Relaxed structures: In0.1875Ga0.8125P/In0.4375Ga0.5625As0.6875P0.3125 on GaAs(001)

Each layer is strained to the substrate's lattice, and an alloy is one quasirandom cell.

A superlattice of the two layers (As15Ga33In15P33), relaxed in r2SCAN:
96
Lattice="7.9917 0 0 0 7.9917 0 0 0 33.862" pbc="T T T"
Ga 3.975 0.066 0.65
In 0.01 0.033 0.688
Ga 3.987 3.94 0.68
Ga 0.001 3.964 0.713
P 2.021 3.983 2.03
P 5.964 3.965 2.017
P 2.113 0.018 2.093
P 5.87 0.033 2.062
Ga 5.93 5.987 3.329
Ga 2.048 2.012 3.386
Ga 5.938 2.007 3.384
Ga 2.055 5.984 3.356
P 7.982 5.998 4.546
P 7.988 1.996 4.584
P 3.994 2.009 4.786
P 3.999 5.985 4.762
Ga 3.997 4.001 6.105
In 7.988 4.006 6.092
Ga 3.996 7.989 6.115
In 7.988 7.983 6.094
P 2.104 4 7.509
P 5.885 3.999 7.513
P 2.089 7.988 7.53
P 5.9 7.989 7.533
Ga 2.051 2.01 8.828
Ga 5.94 2.011 8.829
Ga 2.051 5.982 8.83
Ga 5.94 5.981 8.831
P -0.001 2.086 10.066
P 0 5.904 10.063
P 3.997 1.988 10.216
P 3.995 6.003 10.212
Ga 0.002 3.998 11.473
Ga 3.996 3.999 11.501
In 7.99 7.988 11.497
Ga 3.999 7.987 11.553
P 2.008 3.998 12.812
P 5.986 4.003 12.809
P 2.082 7.985 12.932
P 5.912 7.981 12.944
Ga 2.031 2.029 14.172
Ga 5.966 2.038 14.168
Ga 5.973 5.948 14.208
Ga 2.023 5.957 14.191
P 0.001 2.085 15.418
P 4.002 2.018 15.527
P 0.014 5.897 15.475
P 3.985 5.97 15.564
Ga 0.02 3.96 16.848
Ga 4.015 0.015 16.856
In 7.974 0.022 16.872
Ga 3.989 3.977 16.879
P 6.005 3.978 18.135
P 2 3.907 18.212
P 5.887 0.012 18.279
As 2.101 0.103 18.369
In 5.977 5.939 19.717
Ga 2.053 2.11 19.765
In 5.946 2.051 19.769
In 2.01 5.907 19.76
As 0.109 2.094 21.247
P 3.889 2.125 21.25
As 4.006 5.897 21.38
As 7.978 5.897 21.358
In 0.046 0.028 22.826
In 3.952 0.091 22.767
Ga 3.964 3.926 22.768
Ga 0.035 3.964 22.818
As 5.971 3.892 24.159
As 2.03 3.995 24.279
As 5.978 0.098 24.368
As 2.02 7.978 24.49
Ga 2.017 2.047 25.771
Ga 5.975 2.062 25.756
Ga 2.066 5.933 25.825
In 5.931 5.925 25.795
As 7.988 2.119 27.129
As 3.999 2.023 27.205
As 0.099 5.869 27.25
P 3.899 5.97 27.322
Ga 3.99 7.983 28.621
In 7.984 0.042 28.665
Ga 0.039 3.946 28.727
Ga 3.967 4.002 28.656
P 5.97 3.987 29.936
P 5.872 0.002 30.031
P 2.038 3.883 30.066
As 2.104 0.118 30.17
In 5.902 2.031 31.54
In 5.946 5.957 31.509
Ga 2.094 2.085 31.619
In 2.028 5.922 31.56
As 0.074 2.105 32.996
P 3.921 2.028 33.13
As 7.969 5.89 33.11
As 4.003 5.983 33.213
